Relaxed structures from a DFT study of these cases:
- a Ga vacancy with added H near the interface of amorphous HfO2 on amorphous InGa3Zn2O8
- a Ga vacancy near the interface of amorphous HfO2 on amorphous InGa3Zn2O8

They can include metastable forms and reference structures, such as a clean host or a free molecule. Learned potentials proposed many of the starting structures, and made any amorphous part.

A periodic cell (Ga29Hf40In10O160Zn20, charge -3), relaxed in r2SCAN:
259
Lattice="11 0 0 0 11 0 0 0 25.96" pbc="T T T"
Ga 0.836 4.841 0.182
O 0.617 1.31 0.351
Ga 1.808 9.315 0.551
O 4.497 5.731 0.688
O 4.286 10.961 0.659
O 0.591 7.957 0.761
O 10.237 5.804 0.928
O 3.461 8.445 0.917
Zn 4.738 1.863 0.999
In 9.675 2.477 1.111
O 7.638 9.969 1.325
O 1.814 5.522 1.64
O 7.145 5.871 1.679
Zn 7.257 0.862 1.752
Zn 7.045 7.972 1.816
In 9.737 9.816 1.818
O 0.975 10.321 1.886
Ga 1.339 1.288 2.119
O 6.177 2.591 2.143
Zn 5.731 4.546 2.065
Ga 4.507 9.777 2.131
O 3.109 2.01 2.155
O 0.5 3.039 2.34
Ga 0.459 6.743 2.265
O 9.013 7.775 2.305
O 9.298 0.853 2.435
In 3.449 6.799 2.452
O 8.743 3.705 2.564
Zn 2.597 3.847 2.56
Ga 8.815 5.584 2.562
O 5.248 8.085 2.885
O 5.722 0.063 3.022
O 1.637 7.843 3.159
O 4.236 4.91 3.261
O 3.28 10.17 3.442
O 10.505 5.767 3.533
Zn 7.43 2.857 3.734
Ga 1.432 9.668 3.707
Zn 3.974 1.022 3.751
Ga 0.146 4.066 3.921
O 10.248 9.635 3.936
O 1.13 0.735 3.989
O 8.032 6.091 4.267
O 1.908 4.308 4.36
In 10.013 0.773 4.475
In 9.019 7.95 4.491
Ga 6.681 10.669 4.531
O 7.083 8.903 4.702
O 3.531 6.942 4.753
Ga 5.465 7.831 4.791
O 7.923 1.064 4.89
O 10.197 2.88 4.946
Ga 3.475 5.057 5.002
O 6.387 3.661 5.104
O 3.613 1.929 5.343
Ga 7.196 5.201 5.641
O 1.585 9.351 5.564
O 5.867 6.433 5.908
O 5.83 0.266 6.025
In 1.821 1.107 6.03
Ga 2.74 8.038 6.034
O 4.524 8.703 6.324
O 10.744 0.364 6.431
Zn 4.877 2.988 6.37
O 9.842 7.807 6.373
O 0.047 5.008 6.525
Ga 10.436 3.278 6.731
O 3.631 4.589 6.745
Ga 7.449 1.205 6.787
Zn 10.994 9.314 6.752
O 8.289 5.02 7.118
Ga 4.662 10.388 7.111
O 1.085 2.624 7.313
Ga 9.771 6.202 7.265
O 2.957 10.971 7.426
Zn 1.76 5.196 7.475
O 2.023 7.246 7.507
O 9.105 2.301 7.596
O 6.312 2.413 7.597
Zn 5.442 7.203 7.627
O 8.278 10.784 7.686
Ga 9.944 0.501 8.306
O 7.177 7.782 8.29
O 0.245 10.058 8.562
O 5.642 10.421 8.637
In 7.819 3.627 8.82
O 10.338 5.93 8.909
Ga 7.307 9.537 8.863
Ga 2.03 10.339 8.935
Zn 1.782 2.647 9.029
O 3.854 2.883 9.142
O 4.393 6.655 9.133
Zn 5.47 1.473 9.207
Ga 4.239 4.737 9.424
Ga 2.544 7.287 9.351
O 6.156 4.775 9.516
O 2.283 5.33 9.475
O 3.202 9.087 9.595
O 1.943 0.815 9.98
O 9.946 1.276 10.084
O 7.098 2.016 10.139
In 6.819 6.684 10.162
O 8.514 10.089 10.215
Ga 10.346 6.691 10.511
O 1.034 7.643 10.551
O 6.296 8.79 10.599
O 8.672 4.173 10.683
Ga 4.685 9.752 10.676
O 4.712 0.582 10.77
O 1.312 3.138 10.827
O 8.697 7.402 10.905
Ga 8.213 0.808 10.981
Zn 0.42 0.481 11.112
In 3.335 2.039 11.158
O 3.762 4.311 11.365
Ga 1.874 4.881 11.385
Zn 7.253 3.368 11.729
O 0.026 5.338 11.654
Ga 7.899 9.028 11.675
In 10.215 3.197 11.788
O 5.785 6.499 11.978
O 0.495 9.867 12.13
Ga 1.165 8.17 12.412
O 4.23 9.169 12.382
O 7.275 10.788 12.377
O 8.464 1.957 12.527
Ga 4.967 5.041 12.536
O 2.189 6.516 12.746
O 0.179 1.515 12.893
O 3.067 1.207 13.041
O 5.999 3.64 13.116
Zn 5.713 8.098 13.124
O 1.574 3.999 13.255
O 7.628 8.306 13.331
O 10.641 7.471 13.363
Zn 10.529 10.621 13.53
Zn 3.358 10.32 13.561
O 9.801 4.166 13.753
Hf 0.245 5.576 13.778
Hf 1.735 2.247 14.038
Hf 7.427 0.85 14.077
O 4.273 5.289 14.248
O 2.092 8.655 14.183
Zn 9.035 7.688 14.435
Hf 3.179 6.964 14.638
O 8.963 10.761 14.694
O 4.974 7.901 14.945
O 5.733 1.834 14.986
Hf 5.258 3.773 15.177
O 1.652 5.744 15.288
O 6.233 10.446 15.317
O 0.389 10.617 15.262
O 8.591 2.196 15.36
O 3.211 2.957 15.501
O 3.175 10.732 15.463
Hf 8.906 4.198 15.626
O 7.031 4.913 15.585
O 10.052 5.949 15.566
O 0.711 2.033 15.777
Hf 10.009 0.896 16.111
O 8.081 7.889 16.116
Hf 1.609 9.402 16.144
Hf 4.797 0.548 16.299
Hf 6.24 8.693 16.37
O 2.756 7.62 16.625
O 0.012 8.077 16.79
O 0.005 4.048 16.98
Hf 0.639 6.133 16.984
Hf 1.934 2.983 17.157
O 5.327 3.955 17.197
O 8.474 4.301 17.636
O 5.516 7.157 17.607
O 4.866 9.759 17.612
O 9.959 10.4 17.555
O 6.11 1.165 17.739
Hf 6.801 5.517 17.811
Hf 9.144 8.468 17.783
O 3.558 1.758 17.855
O 9.582 1.843 17.914
O 2.221 10.024 17.931
O 2.186 4.843 17.985
O 7.411 9.546 18.039
Hf 3.694 8.088 18.407
O 1.104 1.731 18.604
O 8.228 6.794 18.681
Hf 10.088 3.649 18.811
Hf 5.305 2.759 18.863
O 10.779 5.768 18.872
O 1.712 7.553 19.07
Hf 10.158 0.438 19.265
Hf 2.709 0.458 19.318
Hf 6.548 10.94 19.318
O 6.147 4.676 19.503
O 3.865 6.394 19.639
O 10.134 8.399 19.591
O 6.981 2.057 19.885
Hf 1.805 5.636 19.879
O 4.677 0.909 20.017
O 3.44 9.408 20.079
O 8.871 4.489 20.197
O 0.834 10.728 20.185
O 8.452 10.8 20.172
O 0.76 3.907 20.282
O 4.172 3.412 20.441
Hf 9.458 6.459 20.404
O 9.896 2.085 20.485
Hf 0.941 8.736 20.548
O 6.213 9.759 21.015
O 2.379 1.578 21.15
Hf 4.737 5.298 21.171
Hf 7.654 3.285 21.298
O 0.395 6.752 21.285
O 8.097 7.674 21.335
Hf 0.592 2.338 21.515
O 2.666 5.581 21.727
Hf 4.414 9.037 21.867
Hf 8.172 9.61 21.855
Hf 4.214 1.993 22.02
O 6.624 4.885 22.017
O 5.319 7.168 21.993
O 10.31 9.474 21.973
O 2.305 8.419 22.137
O 9.113 5.633 22.413
O 6.222 2.139 22.52
O 4.224 10.95 22.535
O 4.223 3.958 22.91
Hf 7.249 6.654 22.925
O 8.686 2.806 22.977
O 0.461 3.492 23.126
Hf 1.633 6.741 23.061
O 0.441 0.934 23.226
O 7.251 8.681 23.519
O 8.707 10.748 23.533
Hf 10.706 10.153 23.785
Hf 9.624 4.391 23.897
O 3.157 1.695 24.041
O 0.318 8.181 23.96
O 4.287 8.908 24.021
Hf 7.085 2.19 24.415
O 5.801 5.955 24.447
O 3.111 6.352 24.382
O 0.307 5.774 24.498
Hf 3.911 10.84 24.564
O 6.057 0.288 24.671
Hf 1.248 2.182 24.661
O 8.514 6.475 24.679
Hf 4.128 4.476 24.797
O 1.904 10.243 24.938
O 8.018 3.896 25.113
Hf 7.492 9.963 25.169
O 5.401 2.988 25.408
Hf 10.186 7.34 25.397
Hf 4.647 7.438 25.358
O 10.653 3.475 25.523
O 2.316 3.819 25.479
O 9.607 9.388 25.544
Zn 7.191 5.481 25.795
O 8.18 1.249 25.883
O 6.311 8.353 25.952

A periodic cell (Ga29Hf40In10O160Zn20, charge -1), relaxed in r2SCAN:
259
Lattice="11 0 0 0 11 0 0 0 25.96" pbc="T T T"
O 6.315 8.366 -0.002
Ga 0.859 4.822 0.223
O 0.626 1.322 0.35
Ga 1.829 9.323 0.55
O 4.526 5.729 0.731
O 4.293 10.979 0.661
O 0.549 8.021 0.808
O 3.476 8.446 0.917
Zn 4.786 1.882 0.985
O 10.279 5.812 0.956
In 9.71 2.457 1.074
O 7.685 9.962 1.316
Zn 7.285 0.855 1.719
O 1.85 5.51 1.683
O 7.175 5.855 1.706
Zn 7.073 7.968 1.797
In 9.785 9.802 1.8
O 1.047 10.349 1.902
Ga 1.406 1.3 2.086
O 3.163 2.032 2.141
O 6.236 2.61 2.146
Zn 5.737 4.559 2.119
Ga 4.512 9.773 2.107
O 0.593 3.065 2.326
Ga 0.527 6.771 2.275
O 9.021 7.768 2.31
O 9.34 0.857 2.417
Ga 8.886 5.621 2.542
In 3.494 6.761 2.478
O 8.886 3.731 2.55
Zn 2.652 3.837 2.688
O 5.249 8.081 2.879
O 5.768 0.065 2.979
O 1.735 7.856 3.149
O 4.255 4.892 3.374
O 3.347 10.179 3.479
O 10.587 5.813 3.559
Zn 4.062 1.031 3.689
Zn 7.561 2.885 3.665
Ga 1.503 9.671 3.712
Ga 0.174 4.085 3.858
O 10.3 9.633 3.922
O 1.183 0.773 3.973
O 8.148 6.077 4.287
In 10.072 0.803 4.427
O 1.909 4.264 4.538
In 9.046 7.969 4.49
Ga 6.742 10.707 4.484
Ga 5.467 7.908 4.749
O 7.109 8.942 4.686
O 8 1.069 4.879
O 3.526 6.887 4.865
O 10.268 2.948 4.97
O 6.59 3.657 5.087
O 3.693 2.058 5.211
Ga 3.472 5.031 5.169
Ga 7.234 5.254 5.626
O 1.591 9.294 5.56
O 5.974 6.554 5.848
In 1.876 1.323 5.913
O 5.874 0.328 5.97
Ga 2.741 8.008 6.088
Zn 5.087 2.92 6.189
O 4.539 8.755 6.313
O 10.799 0.384 6.364
O 9.691 7.912 6.457
Ga 10.457 3.37 6.747
Zn 0.006 9.303 6.698
Ga 7.524 1.252 6.753
O 4.093 4.556 6.845
O 10.693 5.15 6.987
Ga 4.67 10.472 7.03
O 2.979 0.123 7.294
O 1.057 2.631 7.32
O 8.02 5.24 7.322
O 9.101 2.351 7.539
Zn 5.622 7.377 7.515
O 6.353 2.414 7.571
Ga 9.375 6.488 7.578
O 1.988 7.36 7.622
O 8.327 10.836 7.731
Ga 10.068 0.568 8.126
Zn 0.934 5.751 8.279
O 7.302 7.841 8.454
O 0.261 10.062 8.507
O 5.649 10.506 8.578
Ga 2.033 10.414 8.744
In 7.756 3.665 8.781
Ga 4.285 4.73 8.788
Ga 7.304 9.656 8.813
Zn 1.927 2.607 8.954
O 4.53 6.739 8.971
O 3.903 2.884 9.146
Zn 5.434 1.517 9.181
O 10.283 6.59 9.164
Ga 2.748 7.387 9.358
O 3.279 9.201 9.351
O 6.093 4.773 9.549
O 2.448 5.401 9.504
O 2.046 0.775 9.949
O 10.099 1.203 9.931
O 7.12 2.029 10.03
In 6.465 6.746 10.203
O 8.303 10.14 10.384
O 8.82 3.934 10.642
O 6.033 8.845 10.634
Ga 4.463 9.876 10.628
Ga 8.436 0.965 10.691
O 1.422 3.144 10.743
O 1.346 7.656 10.667
O 4.806 0.636 10.872
Ga 10.532 6.927 10.974
Zn 0.532 0.35 11.067
In 3.357 2.057 11.236
O 8.572 7.156 11.262
Ga 2.079 4.85 11.359
O 3.78 4.126 11.635
O 0.249 5.303 11.598
Zn 7.359 3.214 11.703
In 10.459 3.278 11.71
Ga 7.421 9.365 11.767
O 5.505 6.674 12.059
O 3.615 9.125 12.18
O 0.588 9.803 12.188
O 8.004 1.347 12.447
Ga 1.652 8.256 12.434
O 8.195 7.853 12.523
Ga 4.946 5.072 12.613
O 10.947 1.445 12.7
O 2.385 6.399 12.904
O 2.845 1.075 13.002
O 6.343 3.948 13.047
O 10.734 7.333 13.046
Zn 5.291 8.338 13.059
O 6.471 10.03 13.125
O 1.508 3.795 13.299
Zn 10.483 10.521 13.494
Zn 3.279 10.325 13.637
O 9.863 4.169 13.689
Hf 0.427 5.51 13.777
Hf 1.45 2.01 14.06
Hf 7.201 0.664 14.206
O 2.075 8.523 14.322
Zn 9.193 7.458 14.4
O 4.471 5.196 14.461
O 8.945 10.68 14.647
O 5.59 1.943 14.777
Hf 3.268 6.852 14.817
O 4.984 7.979 14.916
Hf 5.899 3.938 15.082
O 0.603 10.948 15.144
O 8.354 2.168 15.327
O 1.749 5.58 15.396
O 10.2 5.967 15.485
O 3.346 10.502 15.538
O 2.858 2.323 15.577
O 0.139 2.386 15.635
O 7.448 5.056 15.571
O 6.078 10.615 15.609
Hf 9.285 4.049 15.701
O 8.098 8.059 15.885
Hf 9.871 0.884 16.069
Hf 4.518 0.965 16.212
Hf 1.574 9.477 16.165
Hf 6.222 8.783 16.451
O 2.726 7.603 16.699
O 0.044 8.096 16.682
O 5.499 3.887 17.064
O 10.999 4.173 17.086
Hf 0.769 6.21 17.075
Hf 1.782 2.999 17.165
O 5.537 7.084 17.488
O 10.136 10.381 17.454
O 8.511 4.238 17.645
O 5.9 1.165 17.699
Hf 9.187 8.472 17.68
Hf 6.89 5.518 17.803
O 9.475 1.81 17.877
O 7.534 9.61 17.929
O 2.246 10.095 17.907
O 3.474 1.914 17.962
O 2.231 4.812 18.044
O 5.014 9.597 18.057
O 0.987 1.74 18.509
Hf 3.708 8.045 18.477
O 8.286 6.826 18.567
Hf 5.278 2.81 18.852
Hf 10.038 3.631 18.879
O 10.787 5.777 18.904
O 1.676 7.508 19.03
Hf 10.067 0.392 19.222
Hf 6.4 10.871 19.235
Hf 2.664 0.49 19.351
O 6.113 4.722 19.457
O 10.153 8.448 19.511
O 3.87 6.429 19.696
O 6.919 2.064 19.83
Hf 1.782 5.602 19.935
O 4.613 0.907 20.038
O 3.234 9.407 20.139
O 8.366 10.778 20.118
O 8.837 4.531 20.221
O 0.771 10.777 20.171
O 0.721 3.883 20.308
O 9.839 2.068 20.446
Hf 9.479 6.503 20.407
O 4.179 3.434 20.464
Hf 0.978 8.763 20.538
O 6.145 9.742 20.991
O 2.334 1.619 21.143
Hf 4.745 5.302 21.213
Hf 7.619 3.25 21.278
O 0.402 6.785 21.278
O 8.052 7.675 21.276
Hf 0.521 2.291 21.537
O 2.655 5.578 21.76
Hf 8.122 9.614 21.811
Hf 4.363 9.033 21.89
O 10.283 9.456 21.936
Hf 4.196 1.995 22.018
O 6.642 4.884 22.002
O 5.304 7.17 22.03
O 2.276 8.423 22.191
O 9.15 5.702 22.426
O 6.216 2.135 22.503
O 4.194 10.951 22.534
O 8.696 2.82 22.942
O 4.237 3.967 22.925
Hf 7.258 6.661 22.928
O 0.456 3.486 23.12
Hf 1.623 6.739 23.095
O 0.427 0.924 23.23
O 7.261 8.671 23.506
O 8.684 10.752 23.492
Hf 10.672 10.135 23.751
Hf 9.632 4.404 23.886
O 3.16 1.706 24.032
O 0.301 8.177 23.968
O 4.301 8.915 24.028
Hf 7.099 2.185 24.396
O 3.112 6.357 24.41
O 0.315 5.774 24.529
O 5.81 5.949 24.464
Hf 3.912 10.85 24.569
O 6.065 0.292 24.667
Hf 1.257 2.19 24.651
O 8.511 6.472 24.705
Hf 4.141 4.475 24.81
O 1.921 10.249 24.941
O 8.03 3.891 25.092
Hf 7.499 9.959 25.155
O 5.424 2.986 25.399
Hf 10.184 7.333 25.41
Hf 4.655 7.44 25.363
O 10.665 3.488 25.512
O 2.325 3.818 25.48
O 9.603 9.394 25.516
Zn 7.193 5.455 25.816
O 8.2 1.247 25.865

A periodic cell (Ga29Hf40In10O160Zn20, charge -1), relaxed in r2SCAN:
259
Lattice="11 0 0 0 11 0 0 0 25.96" pbc="T T T"
O 6.262 8.395 0.018
Ga 0.856 4.852 0.184
O 0.635 1.352 0.404
Ga 1.791 9.377 0.571
O 4.5 5.75 0.746
O 4.263 10.998 0.674
O 0.456 8.123 0.854
O 3.423 8.464 0.921
Zn 4.762 1.894 0.998
O 10.265 5.855 0.951
In 9.737 2.453 1.111
O 7.699 9.969 1.316
Zn 7.286 0.864 1.703
O 1.814 5.53 1.671
O 7.17 5.87 1.714
Zn 7.068 7.985 1.794
In 9.779 9.804 1.845
O 1.039 10.389 1.97
O 6.221 2.63 2.137
Zn 5.7 4.58 2.071
Ga 4.483 9.788 2.105
Ga 1.4 1.31 2.153
O 3.155 2.038 2.2
Ga 0.49 6.793 2.267
O 0.584 3.054 2.406
O 9.001 7.786 2.384
O 9.35 0.865 2.479
In 3.456 6.774 2.472
O 8.894 3.743 2.575
Ga 8.873 5.635 2.561
Zn 2.613 3.857 2.701
O 5.224 8.095 2.86
O 5.762 0.07 2.973
O 1.696 7.875 3.15
O 4.232 4.893 3.367
O 3.339 10.182 3.506
Zn 7.53 2.894 3.638
O 10.579 5.826 3.572
Zn 4.053 1.028 3.739
Ga 1.496 9.679 3.752
Ga 0.151 4.097 3.901
O 10.276 9.66 4.018
O 1.163 0.79 4.091
O 8.163 6.053 4.331
In 10.077 0.825 4.527
In 9.052 7.952 4.548
Ga 6.746 10.672 4.457
O 1.886 4.305 4.572
Ga 5.452 7.894 4.712
O 7.096 8.908 4.699
O 3.468 6.895 4.838
O 8.005 1.021 4.909
O 10.229 3.027 5.077
O 6.575 3.587 5.106
Ga 3.484 5.046 5.158
O 3.671 2.033 5.276
Ga 7.203 5.2 5.611
O 1.568 9.287 5.594
O 5.871 6.448 5.73
O 5.834 0.291 5.929
In 1.878 1.353 6.036
Ga 2.729 8.007 6.085
Zn 5.053 2.931 6.229
O 4.532 8.717 6.295
O 9.726 7.89 6.524
O 10.847 0.392 6.584
Ga 7.433 1.167 6.739
Zn 10.978 9.347 6.7
Ga 10.39 3.486 6.853
O 4.041 4.558 6.856
Ga 4.696 10.416 7.052
O 2.979 0.021 7.348
O 1.075 2.834 7.308
O 7.932 5.177 7.324
Zn 5.542 7.26 7.414
O 10.495 5.225 7.463
O 9.085 2.344 7.567
O 6.323 2.354 7.587
Ga 9.033 6.647 7.718
O 2.05 7.331 7.652
O 8.314 10.785 7.679
Zn 1.156 5.625 8.114
O 7.324 7.72 8.136
Ga 9.897 0.666 8.22
O 5.746 10.42 8.54
O 0.356 9.788 8.65
In 7.736 3.564 8.805
Ga 4.237 4.65 8.822
Ga 7.402 9.491 8.781
O 4.557 6.665 8.93
Ga 2.167 10.304 8.863
Zn 1.811 2.605 9.004
O 3.812 2.82 9.101
Zn 5.468 1.475 9.176
Ga 2.818 7.361 9.419
O 2.427 5.404 9.547
O 9.626 7.169 9.515
O 3.443 9.146 9.516
O 6.022 4.621 9.553
O 1.959 0.739 9.926
O 9.952 1.109 10.031
O 7.158 1.886 10.082
In 6.503 6.612 10.081
Ga 10.648 8.773 10.085
O 8.867 9.668 10.092
O 6.422 8.812 10.421
O 1.287 7.823 10.528
O 8.745 4.055 10.561
O 8.614 7.049 10.608
Ga 4.828 9.814 10.671
O 4.788 0.626 10.765
O 1.278 3.042 10.789
Ga 8.329 0.842 11.016
Zn 0.519 0.562 11.147
In 3.337 2 11.193
Ga 1.896 4.774 11.402
Zn 7.287 3.414 11.648
O 3.633 4.063 11.579
Ga 7.959 8.901 11.585
O 0.145 5.23 11.736
In 10.237 3.27 11.838
O 5.396 6.589 11.829
O 0.07 9.637 11.808
O 7.624 10.636 12.27
Ga 1.173 8.015 12.446
O 4.503 9.242 12.371
O 8.364 1.986 12.545
Ga 4.82 5.042 12.491
O 0.031 1.386 12.825
O 2.258 6.408 12.775
O 2.887 0.941 12.932
O 6.188 3.955 13.037
O 7.715 7.926 13.078
Zn 5.785 8.001 13.161
O 1.526 3.758 13.437
O 10.699 7.417 13.437
Zn 10.402 10.472 13.431
Zn 3.493 10.199 13.606
O 9.796 4.109 13.817
Hf 0.3 5.473 13.777
O 2.134 8.657 14.036
Hf 7.448 0.825 14.093
Hf 1.639 1.97 14.086
O 4.309 5.266 14.314
Zn 9.019 7.503 14.456
Hf 3.205 6.953 14.656
O 8.937 10.659 14.718
O 5.774 1.979 14.778
O 4.996 7.924 14.924
O 0.492 10.697 15.042
Hf 5.625 3.964 15.076
O 1.685 5.736 15.326
O 6.133 10.568 15.275
O 8.535 2.12 15.356
O 3.171 2.482 15.515
O 3.293 10.584 15.507
O 7.245 5.014 15.593
O 10.051 5.949 15.582
Hf 9.089 4.116 15.745
O 0.565 2.053 15.816
O 8.006 7.965 16.041
Hf 9.983 0.821 16.095
Hf 4.627 0.93 16.135
Hf 1.592 9.439 16.131
Hf 6.186 8.836 16.404
O 2.777 7.711 16.584
O 0.019 8.083 16.714
O 10.948 4.068 16.987
Hf 0.642 6.151 17.004
O 5.382 3.943 17.091
Hf 1.881 2.958 17.153
O 5.508 7.161 17.55
O 10.092 10.362 17.506
O 5.98 1.187 17.636
O 8.444 4.244 17.705
Hf 9.148 8.466 17.706
Hf 6.828 5.563 17.808
O 3.513 1.827 17.903
O 9.554 1.803 17.888
O 7.486 9.636 17.926
O 4.937 9.712 17.901
O 2.137 10.114 17.886
O 2.164 4.816 17.985
Hf 3.703 8.066 18.416
O 1.072 1.812 18.616
O 8.247 6.818 18.633
Hf 5.282 2.802 18.827
Hf 10.068 3.624 18.861
O 10.761 5.745 18.879
O 1.681 7.521 18.998
Hf 6.407 10.9 19.209
Hf 10.061 0.395 19.26
Hf 2.668 0.483 19.325
O 6.107 4.722 19.464
O 10.134 8.419 19.534
O 3.851 6.414 19.645
O 6.925 2.071 19.819
Hf 1.782 5.618 19.886
O 4.631 0.917 20.009
O 3.268 9.41 20.091
O 8.349 10.787 20.121
O 0.769 10.769 20.183
O 0.726 3.91 20.334
O 8.872 4.511 20.253
O 4.168 3.426 20.434
Hf 9.46 6.49 20.414
O 9.856 2.069 20.459
Hf 0.967 8.754 20.496
O 6.126 9.722 20.932
O 2.358 1.579 21.159
Hf 4.732 5.31 21.174
Hf 7.615 3.261 21.271
O 0.396 6.783 21.259
O 8.045 7.668 21.306
Hf 0.558 2.294 21.514
O 2.654 5.594 21.728
Hf 8.085 9.614 21.803
Hf 4.361 9.038 21.866
O 10.24 9.461 21.932
Hf 4.207 1.995 22
O 6.63 4.895 21.998
O 5.277 7.169 22.013
O 2.275 8.432 22.147
O 6.219 2.141 22.512
O 9.13 5.711 22.478
O 4.231 10.954 22.535
O 8.699 2.799 22.931
O 4.225 3.965 22.903
Hf 7.227 6.667 22.941
O 0.477 3.466 23.129
Hf 1.622 6.755 23.059
O 0.408 0.931 23.24
O 7.158 8.706 23.478
O 8.639 10.759 23.484
Hf 10.635 10.15 23.73
Hf 9.661 4.359 23.849
O 3.163 1.709 24.031
O 0.33 8.208 23.968
O 4.254 8.917 24.026
Hf 7.099 2.209 24.403
O 3.089 6.353 24.404
O 0.301 5.79 24.507
O 5.779 5.964 24.475
Hf 3.917 10.857 24.567
O 6.066 0.315 24.711
Hf 1.264 2.166 24.669
O 8.446 6.639 24.74
Hf 4.131 4.478 24.781
O 8.012 3.961 25.024
O 1.912 10.31 24.971
Hf 7.48 9.94 25.139
O 5.415 3.007 25.409
Hf 10.181 7.36 25.384
Hf 4.613 7.452 25.365
O 10.66 3.5 25.531
O 2.319 3.821 25.479
O 9.577 9.418 25.489
Zn 7.207 5.507 25.811
O 8.212 1.32 25.896
